Relaxed surfaces of TlRh2As2 (I4/mmm)

Miller indices refer to the conventional cell with roughly a = 4.0 Å, c = 13.1 Å. A slab's termination, or an adsorbate's site, needn't be the most stable one. Unless it was free, the lattice is the bulk crystal's, which may come from another functional.

A (001) slab (8 As, 8 Rh and 4 Tl atoms), relaxed in PBEsol:
20
Lattice="3.9553 0 0 0 7.9106 0 0 0 27.4365" pbc="T T F"
Tl 0 0 7.732
As 1.978 2.06 9.082
As 1.978 5.851 9.082
Rh 1.978 0 10.416
Rh 0 1.982 10.471
Rh 1.978 3.955 10.544
Rh 0 5.928 10.471
As 0 0 11.84
As 0 3.955 11.931
Tl 1.978 1.956 13.718
Tl 1.978 5.955 13.718
As 0 3.955 15.506
As 0 0 15.597
Rh 1.978 3.955 16.893
Rh 1.978 0 17.021
Rh 0 1.982 16.965
Rh 0 5.928 16.965
As 1.978 2.06 18.354
As 1.978 5.851 18.354
Tl 0 0 19.705

A (102) slab (14 As, 14 Rh and 7 Tl atoms), relaxed in PBEsol with the first 12 atoms held:
35
Lattice="3.9553 0 0 0 15.2489 0 0 0 27.6835" pbc="T T F"
As 0 15.125 12.03
As 1.978 11.712 12.272
Rh 0 5.281 12.996
Tl 0 9.093 12.996
Rh 0 12.905 12.996
As 1.978 6.475 13.721
As 0 3.062 13.963
Tl 1.978 0.443 14.687
Rh 1.978 4.255 14.687
Rh 1.978 11.88 14.687
As 0 13.073 15.411
As 1.978 9.66 15.654
As 0 8.09 7.406
Rh 1.978 8.912 8.348
Tl 0 11.13 8.358
As 1.978 13.776 8.91
Tl 1.978 1.616 9.024
Rh 0 14.865 9.67
Rh 0 7.497 9.767
As 0 5.168 10.54
As 1.978 8.585 10.661
Rh 1.978 6.274 11.317
Rh 1.978 13.913 11.335
Rh 0 10.87 16.35
Rh 0 3.28 16.376
As 0 0.977 17.058
As 1.978 4.424 17.119
Rh 1.978 2.092 17.951
Rh 1.978 9.899 18.016
Tl 0 7.908 18.678
As 0 10.999 18.772
Tl 1.978 13.721 19.299
Rh 0 0.671 19.366
Tl 0 3.931 19.768
As 1.978 1.485 20.371

A (102) slab (20 As, 20 Rh and 10 Tl atoms), relaxed in PBEsol with the first 13 atoms held:
50
Lattice="3.9553 0 0 0 15.2489 0 0 0 32.7557" pbc="T T F"
Tl 1.978 0.443 14.687
Rh 1.978 4.255 14.687
Rh 1.978 11.88 14.687
As 0 13.073 15.411
As 1.978 9.66 15.654
Rh 0 3.229 16.378
Tl 0 7.041 16.378
Rh 0 10.854 16.378
As 1.978 4.423 17.102
As 0 1.01 17.344
Rh 1.978 2.203 18.069
Rh 1.978 9.828 18.069
Tl 1.978 13.64 18.069
As 0 8.259 7.5
Tl 0 11.271 8.429
Rh 1.978 9.061 8.467
As 1.978 13.867 8.924
Tl 1.978 1.707 9.061
Rh 0 14.945 9.694
Rh 0 7.601 9.835
As 0 5.241 10.493
As 1.978 8.654 10.772
Rh 1.978 6.311 11.312
Rh 1.978 13.976 11.36
As 0 15.184 12.045
As 1.978 11.77 12.244
Rh 0 5.268 12.961
Rh 0 12.925 13.015
Tl 0 9.2 13.161
As 1.978 6.453 13.703
As 0 3.087 13.94
As 0 10.998 18.81
As 1.978 7.621 19.042
Tl 0 4.847 19.618
Rh 0 1.148 19.741
Rh 0 8.806 19.773
As 1.978 2.3 20.516
As 0 14.133 20.711
Rh 1.978 0.092 21.395
Rh 1.978 7.794 21.441
As 1.978 5.463 22.033
As 0 8.91 22.222
Rh 0 6.552 22.96
Rh 0 14.356 23.064
Tl 1.978 12.367 23.738
As 1.978 0.204 23.824
Tl 0 2.9 24.301
Rh 1.978 5.097 24.335
Tl 1.978 8.34 24.846
As 0 5.893 25.359

A (110) slab (24 As, 24 Rh and 12 Tl atoms), relaxed in PBEsol:
60
Lattice="5.5937 0 0 0 13.0365 0 0 0 31.181" pbc="T T F"
Tl 0 0 6.524
As 0 2.772 6.897
As 0 10.265 6.897
Tl 2.797 0 8.384
Rh 1.408 2.356 8.708
Rh 4.186 2.356 8.708
Rh 1.408 10.681 8.708
Rh 4.186 10.681 8.708
As 2.797 4.124 9.573
As 2.797 8.912 9.573
Tl 0 6.518 9.962
As 0 1.504 10.398
As 0 11.532 10.398
Rh 1.404 3.216 11.375
Rh 4.189 3.216 11.375
Rh 1.404 9.82 11.375
Rh 4.189 9.82 11.375
Tl 2.797 6.518 12.514
As 0 4.672 12.7
As 0 8.364 12.7
As 2.797 1.894 12.816
As 2.797 11.142 12.816
Tl 0 0 13.1
Rh 1.389 3.307 14.178
Rh 4.204 3.307 14.178
Rh 1.389 9.73 14.178
Rh 4.204 9.73 14.178
Tl 0 6.518 15.476
As 0 1.892 15.582
As 2.797 4.626 15.599
As 2.797 8.411 15.599
As 0 11.144 15.582
Tl 2.797 0 15.705
Rh 1.407 3.211 17.003
Rh 4.186 3.211 17.003
Rh 1.407 9.825 17.003
Rh 4.186 9.825 17.003
Tl 2.797 6.518 18.081
As 0 4.624 18.365
As 0 8.412 18.365
As 2.797 1.846 18.481
As 2.797 11.191 18.481
Tl 0 0 18.667
Rh 1.392 3.302 19.806
Rh 4.201 3.302 19.806
Rh 1.392 9.734 19.806
Rh 4.201 9.734 19.806
As 2.797 5.014 20.783
As 2.797 8.023 20.783
Tl 2.797 0 21.219
As 0 2.394 21.608
As 0 10.642 21.608
Rh 1.389 4.162 22.473
Rh 4.204 4.162 22.473
Rh 1.389 8.874 22.473
Rh 4.204 8.874 22.473
Tl 0 6.518 22.797
As 2.797 3.747 24.284
As 2.797 9.29 24.284
Tl 2.797 6.518 24.657

A (001) slab (4 As, 4 Rh and 2 Tl atoms), relaxed in PBEsol with the first 4 atoms held:
10
Lattice="3.9553 0 0 0 3.9553 0 0 0 25.5734" pbc="T T F"
Rh 1.978 0 10.459
Rh 0 1.978 10.459
As 0 0 11.855
Tl 1.978 1.978 13.718
Tl 0 0 7.666
As 1.978 1.978 9.035
As 0 0 15.514
Rh 1.978 0 16.906
Rh 0 1.978 16.906
As 1.978 1.978 18.283

A (101) slab (16 As, 16 Rh and 8 Tl atoms), relaxed in PBEsol with the first 18 atoms held:
40
Lattice="3.9553 0 0 0 13.6233 0 0 0 29.5397" pbc="T T F"
Rh 1.978 1.97 11.931
Rh 0 8.782 11.931
As 0 3.306 12.336
As 1.978 10.118 12.336
As 1.978 0.06 13.418
As 0 6.872 13.418
Rh 0 1.396 13.824
Rh 1.978 8.208 13.824
Tl 1.978 4.515 14.77
Tl 0 11.327 14.77
Rh 1.978 0.822 15.716
Rh 0 7.634 15.716
As 0 2.158 16.121
As 1.978 8.97 16.121
As 0 5.724 17.203
As 1.978 12.535 17.203
Rh 0 0.248 17.609
Rh 1.978 7.06 17.609
Tl 0 2.44 6.238
Rh 1.978 3.192 8.231
Rh 0 10.04 8.276
As 0 4.462 8.483
As 1.978 11.242 8.476
As 1.978 1.259 9.6
As 0 8.073 9.596
Rh 0 2.573 10.057
Rh 1.978 9.383 10.059
Tl 0 12.43 10.749
Tl 1.978 5.574 10.75
Tl 1.978 3.412 18.791
Tl 0 10.268 18.79
Rh 0 6.458 19.48
Rh 1.978 13.269 19.483
As 0 0.959 19.94
As 1.978 7.768 19.943
As 0 4.6 21.064
As 1.978 11.38 21.057
Rh 1.978 5.801 21.264
Rh 0 12.65 21.309
Tl 1.978 13.402 23.302

A (102) slab (14 As, 14 Rh and 7 Tl atoms), relaxed in PBEsol with the first 13 atoms held:
35
Lattice="3.9553 0 0 0 15.2489 0 0 0 25.9928" pbc="T T F"
Tl 1.978 2.495 11.306
Rh 1.978 6.307 11.306
Rh 1.978 13.931 11.306
As 0 15.125 12.03
As 1.978 11.712 12.272
Rh 0 5.281 12.996
Tl 0 9.093 12.996
Rh 0 12.905 12.996
As 1.978 6.475 13.721
As 0 3.062 13.963
Tl 1.978 0.443 14.687
Rh 1.978 4.255 14.687
Rh 1.978 11.88 14.687
As 0 7.917 7.262
Tl 1.978 5.479 7.877
Rh 1.978 0.762 8.105
Tl 0 10.932 8.063
Rh 1.978 8.786 8.219
As 0 1.875 8.622
As 1.978 13.75 8.882
Rh 0 14.933 9.644
Rh 0 7.465 9.705
As 0 5.167 10.548
As 1.978 8.605 10.549
As 1.978 9.581 15.444
As 0 13.019 15.445
Rh 0 3.254 16.349
Rh 0 10.722 16.287
As 1.978 4.436 17.111
As 0 1.062 17.371
Rh 1.978 9.401 17.774
Rh 1.978 2.176 17.888
Tl 0 7.255 17.93
Tl 1.978 12.707 18.116
As 0 10.27 18.731

A (101) slab (8 As, 8 Rh and 4 Tl atoms), relaxed in PBEsol with the first 7 atoms held:
20
Lattice="3.9553 0 0 -1.9777 6.8117 0 0 0 28.5935" pbc="T T F"
Rh 1.978 1.97 11.931
As 0 3.306 12.336
As 1.978 0.06 13.418
Rh 0 1.396 13.824
Tl 1.978 4.515 14.77
Rh 1.978 0.822 15.716
As 0 2.158 16.121
Tl 0 2.379 6.267
Rh 1.978 3.185 8.228
As 0 4.458 8.467
As 1.978 1.257 9.605
Rh 0 2.576 10.055
Tl 1.978 5.554 10.745
As 0 5.728 17.208
Rh 0 0.254 17.605
Tl 1.978 3.432 18.798
Rh 0 6.478 19.481
As 0 0.981 19.935
As 0 4.633 21.075
Rh 1.978 5.833 21.268
